Relaxed structures from a DFT study of interstitial Cu at the coherent twin boundary on (111) in CdTe (F-43m)

They can include metastable forms and reference structures, such as a clean host or a free molecule. Learned potentials proposed many of the starting structures, and made any amorphous part.

A guest at one site (Cd120CuTe120, charge +1), relaxed in r2SCAN:
241
Lattice="13.9106 -8.0313 0 0 16.0625 0 0 0 37.8799" pbc="T T T"
Te 6.958 -4.016 2.818
Te 11.589 -4.015 2.818
Te 4.641 -0.006 2.817
Te 9.277 -0.001 2.822
Te 2.321 4.015 2.814
Te 6.963 4.017 2.818
Te 11.595 4.015 2.818
Te -0.001 8.035 2.817
Te 4.643 8.035 2.817
Te 9.275 8.03 2.822
Te 2.321 12.048 2.822
Te 0.001 16.057 2.817
Cd -0.001 2.675 3.729
Cd 4.643 2.675 3.729
Cd 2.321 6.697 3.729
Cd 2.321 -1.338 3.751
Cd 6.961 -1.341 3.752
Cd 11.596 -1.339 3.752
Cd 9.28 2.676 3.752
Cd 6.957 6.692 3.752
Cd 11.592 6.69 3.752
Cd 0.002 10.712 3.752
Cd 4.64 10.712 3.752
Cd 9.273 10.707 3.752
Te 13.902 -5.361 6.584
Te 2.321 -1.337 6.606
Te 6.963 -1.344 6.604
Te 11.596 -1.34 6.606
Te 4.65 2.67 6.584
Te 9.284 2.675 6.604
Te 2.321 6.706 6.583
Te 6.956 6.691 6.607
Te 11.589 6.687 6.604
Te 0 10.716 6.604
Te 4.641 10.716 6.604
Te 9.269 10.706 6.604
Cd 4.641 -2.671 7.545
Cd 9.281 -2.682 7.545
Cd 2.321 1.349 7.487
Cd 6.967 1.333 7.528
Cd 11.601 1.337 7.544
Cd 0.013 5.348 7.488
Cd 4.629 5.348 7.488
Cd 9.272 5.349 7.545
Cd 2.321 9.38 7.528
Cd 6.952 9.368 7.544
Cd 11.585 9.364 7.528
Cd 0.001 13.391 7.545
Te 9.299 -2.696 10.401
Te 4.645 -2.649 10.401
Te 6.99 1.319 10.386
Te 11.622 1.329 10.401
Te 2.321 1.386 10.373
Te 0.044 5.33 10.373
Te 4.598 5.33 10.373
Te 9.254 5.335 10.401
Te 13.908 5.382 10.401
Te 2.321 9.408 10.386
Te 6.93 9.36 10.401
Te 11.562 9.35 10.386
Cu 2.32 4.014 10.588
Cd 13.815 -5.411 11.422
Cd 6.983 -1.351 11.37
Cd 11.541 -1.308 11.426
Cd 4.736 2.62 11.422
Cd 9.298 2.661 11.37
Cd 7.01 6.723 11.426
Cd 11.569 6.68 11.37
Cd 2.321 6.805 11.422
Cd 0.004 10.736 11.37
Cd 4.637 10.735 11.37
Cd 9.253 10.692 11.37
Cd 2.321 14.663 11.425
Te 13.907 -5.358 14.228
Te 2.321 -1.318 14.231
Te 6.971 -1.343 14.199
Te 11.613 -1.349 14.231
Te 4.646 2.673 14.228
Te 9.286 2.668 14.2
Te 2.321 6.7 14.227
Te 6.94 6.682 14.231
Te 11.582 6.688 14.199
Te 0.005 10.721 14.2
Te 4.637 10.721 14.2
Te 9.266 10.699 14.199
Cd 6.958 -4.016 15.168
Cd 11.573 -4.033 15.178
Cd 4.665 -0.011 15.178
Cd 9.281 -0.004 15.168
Cd 2.321 4.015 15.166
Cd 6.979 3.998 15.178
Cd 11.595 4.015 15.168
Cd 9.271 8.028 15.168
Cd 13.888 8.021 15.178
Cd 0.007 8.058 15.178
Cd 4.635 8.058 15.178
Cd 2.321 12.052 15.168
Te 6.958 -4.016 17.994
Te 11.592 -4.019 18.001
Te 4.644 -0.002 18.001
Te 9.28 -0.003 17.995
Te 2.321 4.015 17.99
Te 6.961 4.012 18.001
Te 11.595 4.015 17.994
Te 0.004 8.034 18.001
Te 4.639 8.034 18.001
Te 9.274 8.029 17.994
Te 2.321 12.05 17.994
Te -0.001 16.061 18.001
Cd 2.321 1.337 18.947
Cd 0.002 5.354 18.947
Cd 4.641 5.354 18.947
Cd 4.641 -2.68 18.953
Cd 9.274 -2.678 18.953
Cd 6.963 1.335 18.955
Cd 11.594 1.34 18.953
Cd 9.279 5.353 18.953
Cd 2.321 9.375 18.955
Cd 6.96 9.371 18.953
Cd 11.59 9.366 18.955
Cd 0.002 13.382 18.953
Te 11.594 -6.694 21.782
Te 4.64 -2.678 21.781
Te 9.277 -2.678 21.781
Te 2.322 1.338 21.776
Te 6.96 1.337 21.782
Te 11.596 1.338 21.781
Te 0.004 5.353 21.776
Te 4.64 5.353 21.776
Te 9.277 5.353 21.781
Te 2.322 9.37 21.783
Te 6.959 9.369 21.781
Te 0.003 13.384 21.781
Cd 9.276 -5.355 22.732
Cd 2.322 -1.339 22.729
Cd 6.959 -1.34 22.732
Cd 11.596 -1.34 22.729
Cd 0.004 2.676 22.728
Cd 4.64 2.676 22.728
Cd 9.278 2.676 22.732
Cd 2.322 6.691 22.728
Cd 6.958 6.691 22.729
Cd 11.595 6.691 22.732
Cd 0.003 10.708 22.732
Cd 4.641 10.708 22.732
Te 9.277 -5.355 25.563
Te 2.322 -1.339 25.561
Te 6.959 -1.34 25.563
Te 11.596 -1.34 25.561
Te 0.004 2.676 25.56
Te 4.64 2.676 25.56
Te 9.277 2.676 25.563
Te 2.322 6.691 25.56
Te 6.958 6.691 25.561
Te 11.596 6.691 25.563
Te 0.003 10.707 25.563
Te 4.64 10.707 25.563
Cd 6.959 -4.017 26.514
Cd 11.596 -4.017 26.512
Cd 0.004 -0.001 26.512
Cd 4.64 -0.001 26.512
Cd 9.278 -0.002 26.512
Cd 2.322 4.014 26.512
Cd 6.958 4.014 26.512
Cd 11.595 4.014 26.514
Cd 0.004 8.03 26.512
Cd 4.64 8.03 26.512
Cd 9.276 8.03 26.512
Cd 2.322 12.046 26.512
Te 6.959 -4.017 29.355
Te 11.596 -4.017 29.353
Te 0.004 -0.001 29.353
Te 4.64 0 29.353
Te 9.277 -0.001 29.353
Te 2.322 4.015 29.353
Te 6.958 4.015 29.353
Te 11.596 4.015 29.355
Te 0.004 8.03 29.353
Te 4.64 8.03 29.353
Te 9.277 8.03 29.353
Te 2.322 12.046 29.353
Cd 9.278 -5.355 30.296
Cd 2.322 -1.339 30.295
Cd 6.959 -1.339 30.296
Cd 11.596 -1.34 30.295
Cd 0.004 2.676 30.296
Cd 4.64 2.676 30.296
Cd 9.277 2.676 30.295
Cd 2.322 6.692 30.296
Cd 6.958 6.692 30.295
Cd 11.596 6.692 30.296
Cd 0.004 10.707 30.295
Cd 4.64 10.707 30.295
Te 9.278 -5.355 33.135
Te 2.322 -1.339 33.135
Te 6.958 -1.339 33.135
Te 11.595 -1.339 33.135
Te 0.003 2.676 33.136
Te 4.64 2.676 33.136
Te 9.276 2.677 33.135
Te 2.322 6.692 33.136
Te 6.959 6.692 33.135
Te 11.596 6.693 33.135
Te 0.003 10.707 33.135
Te 4.64 10.707 33.135
Cd 11.595 -6.693 34.074
Cd 4.64 -2.679 34.071
Cd 9.277 -2.677 34.071
Cd 2.322 1.337 34.072
Cd 6.958 1.338 34.074
Cd 11.595 1.338 34.071
Cd 0.003 5.354 34.072
Cd 4.64 5.354 34.072
Cd 9.277 5.354 34.071
Cd 2.322 9.369 34.074
Cd 6.959 9.369 34.071
Cd 0.004 13.384 34.071
Te 11.595 -6.693 36.918
Te 4.639 -2.679 36.916
Te 9.275 -2.676 36.916
Te 2.321 1.337 36.917
Te 6.958 1.338 36.918
Te 11.593 1.338 36.916
Te 0.002 5.354 36.917
Te 4.641 5.354 36.917
Te 9.278 5.355 36.916
Te 2.321 9.369 36.918
Te 6.96 9.37 36.916
Te 0.003 13.383 36.916
Cd 6.958 -4.016 37.849
Cd 11.593 -4.015 37.849
Cd 0.003 -0.003 37.849
Cd 4.64 -0.003 37.848
Cd 2.321 4.015 37.845
Cd 6.96 4.016 37.849
Cd 11.595 4.015 37.849
Cd 0.001 8.032 37.848
Cd 4.642 8.032 37.849
Cd 9.277 -0.001 37.853
Cd 9.277 8.031 37.853
Cd 2.321 12.047 37.852

A guest at one site (Cd120CuTe120, charge +1), relaxed in r2SCAN:
241
Lattice="13.9106 -8.0313 0 0 16.0625 0 0 0 37.8799" pbc="T T T"
Cd 9.321 -0.028 0.008
Cu 6.068 1.849 1.518
Te 13.891 -8.008 2.807
Te 11.585 -4.024 2.827
Te 4.689 0.008 2.82
Te 9.303 -0.018 2.84
Te 2.298 4.027 2.824
Te 6.973 3.965 2.818
Te 11.61 4.016 2.828
Te 0.002 8.04 2.826
Te 4.607 8.035 2.807
Te 9.272 8.005 2.818
Te 6.963 12.03 2.828
Te 2.339 12.059 2.818
Cd 13.896 -5.344 3.8
Cd 7.013 -1.377 3.805
Cd 11.625 -1.359 3.802
Cd 9.335 2.645 3.805
Cd 2.301 6.7 3.8
Cd 11.596 6.686 3.794
Cd 6.919 6.774 3.792
Cd 0.021 10.714 3.787
Cd 4.645 10.707 3.794
Cd 9.279 10.685 3.787
Cd 2.227 14.711 3.792
Cd 4.563 2.719 3.86
Te 6.969 -1.351 6.625
Te 2.349 -1.334 6.608
Te 11.603 -1.346 6.628
Te 0.006 2.675 6.625
Te 9.291 2.67 6.625
Te 2.323 6.688 6.625
Te 6.966 6.663 6.608
Te 11.612 6.692 6.619
Te 0.015 10.708 6.616
Te 4.647 10.691 6.619
Te 9.281 10.695 6.616
Te 4.653 2.668 6.652
Cd 11.599 -6.696 7.586
Cd 9.29 -2.694 7.584
Cd 2.314 1.337 7.59
Cd 6.986 1.321 7.589
Cd 11.614 1.332 7.584
Cd 0.007 5.35 7.594
Cd 9.302 5.349 7.581
Cd 4.636 5.359 7.591
Cd 6.968 9.349 7.573
Cd 2.324 9.365 7.586
Cd 0.024 13.385 7.574
Cd 4.655 13.363 7.581
Te 11.599 -6.697 10.418
Te 4.643 -2.682 10.413
Te 9.281 -2.684 10.417
Te 2.325 1.333 10.42
Te 6.964 1.333 10.419
Te 11.602 1.335 10.417
Te 0.008 5.349 10.425
Te 4.644 5.351 10.421
Te 9.281 5.351 10.413
Te 2.325 9.365 10.418
Te 6.962 9.361 10.408
Te 0.011 13.383 10.408
Cd 6.963 -1.346 11.37
Cd 11.598 -1.342 11.372
Cd 0.005 2.672 11.375
Cd 4.643 2.673 11.371
Cd 9.284 2.674 11.369
Cd 2.325 6.69 11.375
Cd 6.964 6.689 11.373
Cd 11.602 6.687 11.367
Cd 0.008 10.707 11.369
Cd 4.646 10.702 11.367
Cd 9.278 10.701 11.369
Cd 2.326 14.718 11.373
Te 2.323 -1.342 14.202
Te 6.959 -1.342 14.2
Te 11.596 -1.341 14.203
Te 0.004 2.674 14.205
Te 4.641 2.674 14.202
Te 9.278 2.675 14.2
Te 2.323 6.691 14.205
Te 6.961 6.69 14.202
Te 11.597 6.689 14.198
Te 0.005 10.707 14.2
Te 4.643 10.705 14.198
Te 9.277 10.704 14.2
Cd 9.277 -0.002 15.15
Cd 9.28 8.028 15.15
Cd 2.324 12.043 15.15
Cd 6.959 -4.019 15.151
Cd 11.595 -4.019 15.15
Cd 4.642 -0.003 15.15
Cd 2.322 4.013 15.152
Cd 6.96 4.012 15.15
Cd 11.597 4.013 15.151
Cd 0.003 8.03 15.15
Cd 4.642 8.03 15.151
Cd 0.004 16.058 15.151
Te 6.956 -4.017 17.985
Te 11.592 -4.017 17.985
Te 0 -0.001 17.986
Te 4.637 -0.001 17.985
Te 9.274 0 17.985
Te 2.319 4.015 17.987
Te 6.956 4.015 17.985
Te 11.593 4.015 17.985
Te 0 8.031 17.986
Te 4.638 8.031 17.986
Te 9.275 8.03 17.985
Te 2.32 12.046 17.985
Cd 11.592 -6.694 18.931
Cd 4.637 -2.678 18.93
Cd 9.274 -2.677 18.93
Cd 2.319 1.338 18.93
Cd 6.955 1.338 18.931
Cd 11.592 1.338 18.93
Cd -0.001 5.354 18.929
Cd 4.637 5.353 18.93
Cd 9.274 5.353 18.93
Cd 2.319 9.369 18.931
Cd 6.956 9.369 18.93
Cd 0.001 13.384 18.93
Te 11.587 -6.692 21.77
Te 4.634 -2.676 21.769
Te 9.269 -2.676 21.769
Te 13.905 -2.675 21.769
Te 2.315 1.34 21.769
Te 6.951 1.34 21.77
Te 11.588 1.341 21.769
Te 4.633 5.355 21.769
Te 9.27 5.355 21.769
Te 13.908 5.356 21.769
Te 2.314 9.372 21.77
Te 6.951 9.37 21.769
Cd 9.268 -5.352 22.709
Cd 13.906 -5.352 22.707
Cd 2.316 -1.336 22.71
Cd 6.951 -1.337 22.71
Cd 11.587 -1.336 22.71
Cd 4.633 2.679 22.711
Cd 9.269 2.678 22.71
Cd 13.906 2.68 22.709
Cd 2.314 6.694 22.707
Cd 6.951 6.693 22.71
Cd 11.588 6.693 22.71
Cd 4.634 10.71 22.71
Te 13.902 -5.35 25.55
Te 9.263 -5.349 25.552
Te 2.313 -1.334 25.553
Te 6.948 -1.333 25.554
Te 11.581 -1.333 25.552
Te 4.629 2.681 25.555
Te 9.264 2.68 25.554
Te 13.9 2.683 25.552
Te 2.31 6.697 25.55
Te 6.948 6.694 25.553
Te 11.584 6.695 25.553
Te 4.63 10.713 25.553
Cd 13.902 -8.028 26.49
Cd 6.946 -4.008 26.497
Cd 11.583 -4.012 26.488
Cd 4.63 0.004 26.497
Cd 9.264 0.005 26.499
Cd 13.902 0.004 26.489
Cd 2.309 4.02 26.491
Cd 6.947 4.018 26.497
Cd 11.581 4.018 26.497
Cd 4.629 8.035 26.49
Cd 9.266 8.036 26.49
Cd 2.31 12.05 26.49
Te 13.899 -8.026 29.341
Te 11.58 -4.01 29.34
Te 13.899 0.007 29.34
Te 2.305 4.023 29.343
Te 4.626 8.038 29.342
Te 9.262 8.039 29.342
Te 2.305 12.052 29.342
Te 6.942 -4.003 29.351
Te 4.627 0.006 29.352
Te 9.261 0.006 29.353
Te 6.945 4.02 29.352
Te 11.573 4.019 29.351
Cd 9.262 -5.346 30.275
Cd 13.896 -5.349 30.273
Cd 6.945 -1.329 30.295
Cd 11.584 -1.334 30.275
Cd 4.622 2.685 30.274
Cd 9.259 2.68 30.295
Cd 13.897 2.683 30.275
Cd 2.306 6.701 30.274
Cd 6.944 6.701 30.274
Cd 11.58 6.7 30.275
Cd 4.624 10.715 30.275
Cd 2.305 14.728 30.274
Te 9.257 -5.341 33.123
Te 13.887 -5.345 33.122
Te 11.586 -1.335 33.124
Te 4.59 2.704 33.133
Te 13.891 2.684 33.123
Te 2.298 6.708 33.122
Te 6.945 6.707 33.124
Te 11.58 6.703 33.123
Te 4.621 10.714 33.123
Te 2.3 14.725 33.124
Te 6.943 -1.33 33.154
Te 9.259 2.682 33.154
Cd 6.906 1.367 33.983
Cd 9.277 -2.671 34.069
Cd 13.902 -2.673 34.068
Cd 2.279 1.334 34.054
Cd 11.588 1.332 34.069
Cd 4.621 5.39 34.054
Cd 9.261 5.373 34.055
Cd 13.891 5.357 34.061
Cd 2.299 9.384 34.061
Cd 6.942 9.385 34.061
Cd 11.57 9.379 34.061
Cd 4.614 13.387 34.056
Te 11.577 -6.685 36.908
Te 9.276 -2.681 36.915
Te 13.906 -2.675 36.915
Te 11.595 1.338 36.915
Te 2.286 1.35 36.904
Te 4.611 5.375 36.904
Te 9.301 5.367 36.906
Te 13.903 5.355 36.908
Te 2.303 9.378 36.907
Te 6.949 9.376 36.908
Te 4.639 13.357 36.908
Te 6.962 1.335 36.968
Cd 4.55 -0.054 37.798
Cd 6.961 4.118 37.796
Cd 13.881 8.026 37.845
Cd 4.626 8.057 37.845
Cd 6.971 -4.02 37.873
Cd 11.596 -4.016 37.868
Cd 2.306 4.022 37.863
Cd 11.604 4.003 37.873
Cd 0.001 8.028 37.868
Cd 9.263 8.046 37.857
Cd 2.301 12.048 37.857

A guest at one site (Cd120CuTe120, charge +1), relaxed in r2SCAN:
241
Lattice="13.9106 -8.0313 0 0 16.0625 0 0 0 37.8799" pbc="T T T"
Te 6.959 -4.012 2.828
Te 11.596 -4.012 2.829
Te 0.003 0.004 2.83
Te 4.639 0.004 2.829
Te 9.277 0.004 2.83
Te 2.321 4.02 2.829
Te 6.957 4.019 2.829
Te 11.595 4.02 2.829
Te 0.003 8.037 2.829
Te 4.64 8.034 2.83
Te 9.277 8.035 2.829
Te 2.321 12.052 2.829
Cd 9.278 -5.351 3.769
Cd 2.321 -1.334 3.771
Cd 6.959 -1.335 3.767
Cd 11.596 -1.335 3.769
Cd 0.003 2.681 3.77
Cd 4.639 2.68 3.77
Cd 9.276 2.682 3.769
Cd 2.32 6.697 3.769
Cd 6.959 6.696 3.769
Cd 11.595 6.697 3.77
Cd 0.003 10.714 3.77
Cd 4.64 10.712 3.767
Te 9.283 -5.353 6.612
Te 2.325 -1.336 6.615
Te 6.962 -1.336 6.61
Te 11.602 -1.338 6.612
Te 0.007 2.678 6.614
Te 4.642 2.679 6.613
Te 9.281 2.681 6.612
Te 2.324 6.694 6.612
Te 6.965 6.693 6.612
Te 11.6 6.696 6.614
Te 0.007 10.713 6.613
Te 4.644 10.71 6.61
Cd 9.281 -2.675 7.548
Cd 6.962 1.341 7.549
Cd 2.325 9.372 7.549
Cd 6.963 9.371 7.548
Cd 11.601 -6.691 7.558
Cd 4.645 -2.675 7.55
Cd 2.324 1.34 7.557
Cd 11.599 1.34 7.55
Cd 0.008 5.353 7.557
Cd 4.644 5.357 7.55
Cd 9.284 5.357 7.557
Cd 0.007 13.389 7.557
Te 11.603 -6.693 10.413
Te 4.649 -2.678 10.403
Te 9.285 -2.676 10.4
Te 2.326 1.34 10.412
Te 6.965 1.34 10.401
Te 11.602 1.337 10.402
Te 0.012 5.348 10.411
Te 4.649 5.356 10.402
Te 9.291 5.357 10.41
Te 2.328 9.37 10.401
Te 6.966 9.37 10.4
Te 0.009 13.388 10.412
Cd 9.281 -5.352 11.335
Cd 2.332 -1.34 11.333
Cd 6.968 -1.337 11.334
Cd 11.603 -1.34 11.335
Cd 4.649 2.68 11.334
Cd 9.284 2.676 11.335
Cd 2.33 6.693 11.335
Cd 6.968 6.694 11.335
Cd 0.01 10.706 11.333
Cd 4.648 10.706 11.333
Cd 0.009 2.674 11.355
Cd 11.605 6.696 11.354
Te 9.278 -5.35 14.184
Te 2.364 -1.358 14.192
Te 6.977 -1.34 14.182
Te 11.607 -1.344 14.183
Te 0.01 2.675 14.214
Te 4.653 2.683 14.184
Te 9.285 2.674 14.183
Te 2.332 6.695 14.183
Te 6.973 6.693 14.183
Te 11.604 6.695 14.213
Te 0.009 10.702 14.184
Te 4.655 10.701 14.182
Cd 0.048 -0.021 15.042
Cd 6.962 -4.013 15.128
Cd 11.587 -4.014 15.129
Cd 4.674 0.012 15.113
Cd 9.294 -0.002 15.121
Cd 2.34 4.022 15.116
Cd 6.973 4.02 15.121
Cd 11.603 4.004 15.116
Cd 0.011 8.024 15.121
Cd 4.654 8.025 15.121
Cd 9.276 8.045 15.129
Cd 2.333 12.019 15.113
Te 13.902 -8.02 18.027
Te 6.957 -4.01 17.974
Te 11.588 -4.005 17.975
Te 4.666 -0.003 17.964
Te 9.286 0 17.968
Te 6.961 4.022 17.968
Te 11.564 4.012 17.967
Te 2.314 4.053 17.967
Te 0.003 8.033 17.968
Te 4.649 8.031 17.967
Te 9.268 8.04 17.975
Te 2.343 12.033 17.964
Cd 11.542 -6.658 18.948
Cd 4.646 -2.675 18.923
Cd 9.268 -2.67 18.927
Cd 13.892 -2.664 18.932
Cd 11.599 1.333 18.916
Cd 2.402 1.402 18.858
Cd 6.981 1.351 18.904
Cd 13.905 5.26 18.857
Cd 4.652 5.361 18.916
Cd 9.26 5.374 18.932
Cd 2.327 9.351 18.905
Cd 6.952 9.381 18.927
Cu 0.883 -0.502 20.459
Te 6.972 1.324 21.747
Te 2.346 9.373 21.747
Te 11.56 -6.667 21.779
Te 4.655 -2.681 21.763
Te 9.278 -2.661 21.766
Te 13.9 -2.653 21.767
Te 2.264 1.338 21.759
Te 11.59 1.372 21.757
Te 4.613 5.35 21.757
Te 9.254 5.361 21.767
Te 13.89 5.412 21.758
Te 6.95 9.368 21.766
Cd 9.237 -5.326 22.741
Cd 13.85 -5.309 22.744
Cd 6.968 -1.341 22.739
Cd 11.584 -1.309 22.727
Cd 4.726 2.698 22.732
Cd 9.267 2.692 22.733
Cd 2.308 6.702 22.733
Cd 6.932 6.694 22.727
Cd 11.529 6.733 22.744
Cd 0.032 10.632 22.731
Cd 4.651 10.709 22.739
Cd 2.39 -1.373 22.799
Te 4.603 2.68 25.547
Te 13.896 2.715 25.547
Te 9.259 -5.339 25.567
Te 13.893 -5.334 25.564
Te 2.299 -1.321 25.591
Te 6.946 -1.329 25.564
Te 11.582 -1.317 25.556
Te 9.251 2.686 25.559
Te 2.305 6.718 25.559
Te 6.937 6.701 25.556
Te 11.572 6.707 25.564
Te 4.629 10.721 25.564
Cd 13.877 -8.005 26.529
Cd 6.944 -4.003 26.533
Cd 11.573 -3.991 26.523
Cd 4.638 0.01 26.529
Cd 9.264 0.011 26.526
Cd 13.895 0.029 26.513
Cd 2.296 4.046 26.52
Cd 6.929 4.024 26.513
Cd 11.561 4.029 26.52
Cd 4.628 8.044 26.526
Cd 9.249 8.045 26.523
Cd 2.316 12.051 26.53
Te 13.9 0.016 29.347
Te 6.941 4.025 29.347
Te 13.899 -8.019 29.359
Te 6.944 -4.004 29.364
Te 11.581 -4.002 29.356
Te 4.628 0.013 29.36
Te 9.264 0.012 29.358
Te 2.309 4.028 29.352
Te 11.582 4.026 29.352
Te 4.627 8.043 29.358
Te 9.261 8.042 29.356
Te 2.308 12.057 29.36
Cd 9.265 -5.343 30.311
Cd 13.9 -5.339 30.309
Cd 2.309 -1.327 30.311
Cd 6.947 -1.326 30.315
Cd 11.585 -1.324 30.309
Cd 4.627 2.691 30.312
Cd 9.261 2.69 30.306
Cd 13.899 2.688 30.313
Cd 2.306 6.706 30.306
Cd 6.944 6.701 30.308
Cd 11.579 6.703 30.309
Cd 4.627 10.718 30.315
Te 9.268 -5.346 33.142
Te 13.904 -5.344 33.14
Te 2.312 -1.33 33.141
Te 6.949 -1.329 33.144
Te 11.587 -1.328 33.139
Te 4.63 2.687 33.141
Te 9.266 2.687 33.137
Te 13.903 2.686 33.142
Te 2.31 6.702 33.137
Te 6.949 6.7 33.139
Te 11.585 6.701 33.14
Te 4.63 10.717 33.144
Cd 11.587 -6.684 34.089
Cd 4.631 -2.668 34.092
Cd 9.269 -2.668 34.089
Cd 13.904 -2.668 34.09
Cd 2.312 1.348 34.09
Cd 6.949 1.349 34.09
Cd 11.584 1.348 34.089
Cd 4.629 5.365 34.089
Cd 9.267 5.363 34.09
Cd 13.904 5.364 34.09
Cd 2.311 9.378 34.09
Cd 6.95 9.377 34.089
Te 11.591 -6.687 36.924
Te 4.635 -2.671 36.926
Te 9.273 -2.67 36.925
Te 13.909 -2.67 36.925
Te 2.316 1.345 36.925
Te 6.953 1.345 36.925
Te 11.59 1.345 36.924
Te 4.634 5.361 36.924
Te 9.271 5.36 36.925
Te 13.909 5.361 36.925
Te 2.316 9.376 36.925
Te 6.954 9.375 36.925
Cd 13.909 -8.025 37.87
Cd 6.955 -4.01 37.869
Cd 11.591 -4.01 37.869
Cd 4.635 0.007 37.87
Cd 9.272 0.006 37.87
Cd 13.908 0.007 37.87
Cd 2.317 4.022 37.87
Cd 6.953 4.022 37.87
Cd 11.59 4.022 37.87
Cd 4.635 8.037 37.87
Cd 9.273 8.037 37.869
Cd 2.317 12.053 37.87
